Relaxed structures from a DFT study of the aqueous equilibrium [Y(H2O)8]³⁺ + C2H3O2⁻ ⇌ [Y(C2H3O2)(H2O)6]²⁺ + 2 H2O; ligand, in any protonation state: acetate

They can include metastable forms and fragments. Learned potentials proposed many of the starting structures.

A dissolved species (2 C, 17 H, 9 O and 1 Y atoms, charge +2, singlet), relaxed in B3LYP-D4 in a continuum of water:
29
pbc="F F F"
Y 0.445 -0.509 -0.229
O -0.93 0.961 0.895
C -1.361 2.139 0.645
C -2.351 2.729 1.621
O -0.986 2.802 -0.359
H -3.198 2.037 1.751
H -1.863 2.835 2.603
H -2.714 3.708 1.286
O 2.03 0.026 1.487
O 1.397 1.64 -0.749
O -0.838 -2.297 -1.196
O -0.602 -1.664 1.615
O 1.802 -0.863 -2.185
O 1.834 -2.473 0.15
O -0.932 0.389 -2.04
H 2.099 -1.765 -2.386
H 2.158 0.968 1.682
H 1.451 -3.336 -0.078
H -0.71 -2.507 -2.135
H -0.117 -2.361 2.083
H -1.155 1.316 -1.825
H 1.808 1.746 -1.62
H 1.506 -0.483 -3.027
H -0.868 -3.15 -0.734
H -0.956 -1.073 2.299
H 1.957 -0.418 2.347
H -1.78 -0.057 -2.19
H 2.26 -2.595 1.013
H 0.615 2.256 -0.727

A dissolved species (2 C, 15 H, 8 O and 1 Y atoms, charge +2, singlet), relaxed in B3LYP-D4 in a continuum of water:
26
pbc="F F F"
Y -0.445 0.053 -0.161
O 1.31 0.811 1.234
C 1.955 -0.288 1.173
C 3.277 -0.433 1.87
O 1.471 -1.242 0.486
H 3.487 -1.487 2.097
H 4.061 -0.063 1.188
H 3.305 0.177 2.783
O -0.752 -2.014 -1.356
O 0.991 0.269 -2.067
O -1.886 1.297 1.298
O -1.266 -1.393 1.571
O -2.352 0.359 -1.567
O -0.303 2.42 -0.677
H -2.197 -1.366 1.845
H -0.111 -2.711 -1.14
H 0.556 2.83 -0.486
H -2.714 0.943 1.657
H -2.797 1.222 -1.591
H 0.836 0.977 -2.713
H -1.625 -2.436 -1.293
H -0.532 2.7 -1.577
H 1.198 -0.526 -2.584
H -2.346 0.034 -2.482
H -1.041 -2.334 1.491
H -2.083 2.2 1

A dissolved species (2 C, 19 H, 10 O and 1 Y atoms, charge +2, singlet), relaxed in B3LYP-D4 in a continuum of water:
32
pbc="F F F"
Y 0.245 0.559 -0.34
O -0.327 -1.575 0.603
C -0.806 -1.953 1.721
C -1.061 -3.43 1.91
O -1.098 -1.141 2.646
H -0.276 -4.025 1.423
H -2.019 -3.676 1.422
H -1.137 -3.69 2.974
O 0.832 0.701 2.02
O 2.579 1.321 -0.072
O -1.855 0.829 0.852
O 1.116 1.169 -2.541
O -0.956 -0.883 -1.916
O 1.85 -1.218 -0.867
O -1.398 1.952 -1.626
O 0.353 2.932 0.204
H 2.144 -1.303 -1.788
H 2.754 2.252 -0.283
H -1.775 -0.537 -2.303
H -1.807 0.261 1.656
H -0.449 3.398 -0.082
H -1.25 2.076 -2.577
H 0.223 0.086 2.494
H 0.755 0.672 -3.293
H 1.734 0.413 2.231
H 3.27 0.812 -0.525
H 2.08 1.144 -2.652
H -2.331 1.7 -1.538
H 0.482 3.162 1.138
H -2.072 1.721 1.162
H 1.412 -2.057 -0.644
H -1.214 -1.672 -1.409

A dissolved species (2 C, 13 H, 7 O and 1 Y atoms, charge +2, singlet), relaxed in B3LYP-D4 in a continuum of water:
23
pbc="F F F"
Y 0.536 0.141 -0.095
O -1.125 -1.29 0.789
C -2.061 -0.456 0.565
C -3.489 -0.799 0.868
O -1.76 0.669 0.045
H -3.935 -1.225 -0.047
H -3.552 -1.552 1.664
H -4.056 0.103 1.134
O 0.697 1.319 1.928
O 2.794 0.754 -0.527
O 1.791 -1.62 0.848
O 0.313 2.027 -1.49
O 0.27 -1.114 -2.064
H 0.604 -0.805 -2.922
H -0.555 2.288 -1.839
H 1.376 -2.219 1.489
H 3.027 1.412 -1.202
H 1.542 1.616 2.301
H 0.03 1.972 2.196
H 0.355 -2.081 -2.069
H 3.504 0.091 -0.539
H 0.972 2.309 -2.143
H 2.722 -1.538 1.111

A dissolved species with 12 outer waters (2 C, 41 H, 21 O and 1 Y atoms, charge +2, singlet), relaxed in B3LYP-D4 in a continuum of water:
65
pbc="F F F"
Y -0.58 0.106 -0.404
O -1.985 1.695 0.708
C -2.544 2.79 0.338
C -3.185 3.639 1.409
O -2.573 3.166 -0.862
H -4.016 3.077 1.864
H -2.456 3.844 2.207
H -3.565 4.582 0.997
O 1.075 0.709 1.139
O 0.273 2.294 -1.007
O -2.072 -1.612 -1.174
O -1.402 -0.994 1.537
O 0.535 -0.36 -2.488
O 0.825 -1.923 -0.142
O -2.003 1.013 -2.251
H 1.44 -0.746 -2.48
H 1.872 1.232 0.859
H 0.296 -2.725 -0.35
H -2.009 -1.74 -2.151
H -1.23 -1.91 1.856
H -2.328 1.872 -1.851
H 0.957 2.443 -1.714
H 0.499 0.328 -3.191
H -1.85 -2.499 -0.802
H -1.762 -0.481 2.293
H 1.286 0.324 2.022
H -2.794 0.5 -2.477
H 1.189 -2.104 0.762
H -0.442 2.927 -1.189
O -1.039 -3.965 -0.248
H -1.122 -4.858 -0.613
H -1.049 -4.047 0.734
O 3.947 0.902 -2.032
H 4.876 0.892 -2.307
H 3.661 -0.042 -1.998
O -2.286 0.92 3.269
H -2.202 1.356 2.38
H -3.222 0.979 3.51
O 1.722 -2.62 2.346
H 2.553 -3.107 2.447
H 1.799 -1.805 2.905
O -0.362 0.477 5.168
H -0.708 -0.24 5.721
H -1.078 0.668 4.516
O 1.702 -0.256 3.617
H 2.51 0.132 3.986
H 0.964 -0.013 4.241
O 2.058 2.697 -2.974
H 2.749 2.022 -2.788
H 1.472 2.313 -3.654
O -0.189 1.581 -4.295
H -0.446 1.216 -5.155
H -0.979 1.486 -3.714
O 3.311 2.033 0.4
H 3.117 2.965 0.219
H 3.586 1.657 -0.472
O -0.812 -3.531 2.408
H -1.156 -3.893 3.238
H 0.15 -3.35 2.546
O 2.89 -1.616 -1.893
H 3.157 -2.423 -2.357
H 2.269 -1.89 -1.175
O -1.453 -1.856 -3.833
H -0.612 -1.462 -3.517
H -1.23 -2.765 -4.086

A dissolved species with 12 outer waters (2 C, 39 H, 20 O and 1 Y atoms, charge +2, singlet), relaxed in B3LYP-D4 in a continuum of water:
62
pbc="F F F"
Y 0.79 0.536 0.563
O 2.659 0.736 2.075
C 3.078 -0.443 1.87
C 4.269 -0.992 2.602
O 2.466 -1.171 1.019
H 3.991 -1.936 3.094
H 5.059 -1.225 1.87
H 4.649 -0.278 3.342
O -0.053 -1.275 -0.81
O 2.183 0.593 -1.342
O -0.318 2.051 2.127
O -0.151 -0.804 2.267
O -1.2 1.319 -0.519
O 1.616 2.81 0.301
H -0.964 -0.462 2.706
H 0.538 -2.025 -1.073
H 2.58 2.816 0.208
H -1.113 1.677 2.571
H -1.393 2.281 -0.375
H 1.868 1.15 -2.091
H -0.896 -1.707 -0.518
H 1.277 3.369 -0.442
H 2.589 -0.22 -1.743
H -1.271 1.122 -1.48
H -0.276 -1.78 2.18
H -0.633 2.844 1.65
O -1.402 3.907 0.157
H -2.228 4.407 0.078
H -0.805 4.241 -0.55
O -0.697 -3.457 1.923
H -1.141 -3.896 2.663
H -1.4 -3.249 1.261
O 1.517 -3.394 -1.483
H 1.124 -4.128 -1.978
H 1.7 -3.729 -0.562
O -0.94 0.19 -2.987
H -1.623 -0.225 -3.533
H -0.6 -0.505 -2.375
O 3.36 -1.599 -2.375
H 3.391 -1.588 -3.344
H 2.739 -2.33 -2.142
O -2.369 -2.443 0.035
H -2.87 -1.617 0.27
H -2.904 -2.913 -0.622
O 0.978 2.072 -3.345
H 1.361 2.128 -4.234
H 0.24 1.418 -3.402
O -2.37 0.531 3.106
H -2.926 0.337 2.308
H -2.948 0.501 3.882
O 1.952 -3.849 1.122
H 1.025 -3.821 1.445
H 2.247 -2.909 1.181
O -5.812 0.831 -0.234
H -5.985 1.767 -0.045
H -5.917 0.755 -1.195
O -3.358 -0.019 0.667
H -2.657 0.496 0.205
H -4.221 0.309 0.319
O 0.539 4.234 -1.75
H 1.004 5.021 -2.073
H 0.652 3.537 -2.444

A dissolved species with 12 outer waters (2 C, 43 H, 22 O and 1 Y atoms, charge +2, singlet), relaxed in B3LYP-D4 in a continuum of water:
68
pbc="F F F"
Y 0.297 -0.303 0.159
O -0.999 -2.125 1.287
C -1.332 -2.315 2.51
C -1.817 -3.692 2.895
O -1.249 -1.41 3.383
H -0.95 -4.373 2.898
H -2.529 -4.07 2.149
H -2.273 -3.691 3.893
O 1.112 -0.358 2.492
O 2.849 0.061 0.39
O -1.455 0.657 1.612
O 1.316 0.147 -2.039
O -0.928 -1.649 -1.453
O 1.61 -2.379 -0.034
O -1.307 1.127 -1.092
O 1.031 1.997 0.391
H 2.294 -2.319 -0.742
H 2.974 1 0.182
H -0.853 -1.418 -2.405
H -1.513 0.075 2.404
H 0.388 2.68 0.125
H -1.235 1.321 -2.055
H 0.357 -0.678 3.037
H 0.779 -0.188 -2.793
H 1.814 -1.051 2.588
H 3.389 -0.416 -0.267
H 1.475 1.099 -2.252
H -2.236 0.837 -0.922
H 1.287 2.231 1.315
H -1.358 1.578 1.955
H 1.064 -3.175 -0.227
H -0.836 -2.617 -1.391
O -3.718 0.401 -0.016
H -3.801 -0.578 -0.084
H -3.099 0.521 0.736
O -1.237 3.758 -0.132
H -1.297 3.686 0.845
H -1.444 2.859 -0.474
O 1.505 2.738 -2.918
H 2.202 2.962 -3.553
H 1.353 3.557 -2.374
O -0.961 1.909 -3.725
H -0.076 2.323 -3.569
H -1.528 2.595 -4.106
O 2.773 -2.503 2.469
H 2.47 -2.59 1.535
H 3.726 -2.334 2.412
O 3.453 -1.545 -1.845
H 2.787 -0.916 -2.204
H 3.949 -1.901 -2.596
O 0.859 4.933 -1.471
H 0.105 4.584 -0.936
H 1.527 5.201 -0.822
O -1.085 3.193 2.599
H -0.175 3.029 2.936
H -1.618 3.456 3.364
O -0.402 -4.168 -0.377
H -0.763 -3.638 0.373
H -0.549 -5.101 -0.167
O 1.474 2.282 3.065
H 1.468 1.294 3.056
H 2.294 2.556 3.5
O -0.457 -0.715 -3.974
H -0.214 -1.103 -4.827
H -0.751 0.211 -4.142
O -3.635 -2.391 0.007
H -2.705 -2.377 0.308
H -3.595 -2.771 -0.884

A dissolved species with 12 outer waters (2 C, 43 H, 22 O and 1 Y atoms, charge +2, singlet), relaxed in B3LYP-D4 in a continuum of water:
68
pbc="F F F"
Y -0.165 0.682 0.313
O -1.735 2.139 1.566
C -2.129 3.347 1.444
C -3.043 3.894 2.515
O -1.782 4.08 0.476
H -3.964 3.29 2.546
H -2.557 3.795 3.498
H -3.298 4.944 2.331
O 2.366 0.734 1.092
O 0.799 2.894 0.566
O -1.154 -0.683 -1.587
O 0.155 0.369 2.695
O 1.207 0.644 -1.649
O 0.698 -1.598 0.475
O -1.255 2.181 -1.325
H 2.008 0.124 -1.892
H 3.065 0.894 0.41
H 1.154 -2.044 -0.284
H -0.43 -0.643 -2.234
H 0.776 -0.323 2.989
H -1.527 2.979 -0.801
H 1.548 3.156 -0.033
H 1.18 1.421 -2.249
H -1.453 -1.626 -1.565
H -0.658 0.278 3.235
H 2.408 1.514 1.668
H -2.07 1.826 -1.754
H 1.306 -1.713 1.241
H 0.115 3.584 0.469
O -2.168 -0.55 0.963
H -2.48 -0.331 1.863
H -2.049 -1.53 0.974
O 3.404 -0.832 -2.375
H 3.531 -0.88 -3.334
H 2.99 -1.693 -2.104
O -1.473 -3.206 0.988
H -0.579 -2.802 0.914
H -1.483 -3.77 1.797
O -2.463 0.509 3.528
H -3.06 0.768 4.245
H -2.346 1.301 2.942
O -1.611 -4.798 3.225
H -1.682 -4.289 4.048
H -0.838 -5.368 3.359
O -3.32 0.785 -2.449
H -2.638 0.096 -2.275
H -3.379 0.85 -3.414
O 0.19 -4.063 -3.09
H -0.651 -3.822 -2.629
H 0.133 -3.643 -3.961
O 0.746 2.989 -3.016
H -0.104 2.834 -2.538
H 0.535 2.979 -3.962
O 4.286 1.209 -0.796
H 4.148 0.446 -1.404
H 5.218 1.186 -0.532
O 2.31 -1.447 2.676
H 2.697 -0.682 2.191
H 3.046 -1.979 3.012
O 2.028 -2.957 -1.472
H 2.523 -3.689 -1.074
H 1.384 -3.378 -2.106
O 2.79 3.56 -1.155
H 3.368 2.767 -1.126
H 2.229 3.442 -1.949
O -1.983 -3.278 -1.62
H -1.907 -3.444 -0.645
H -2.91 -3.429 -1.857
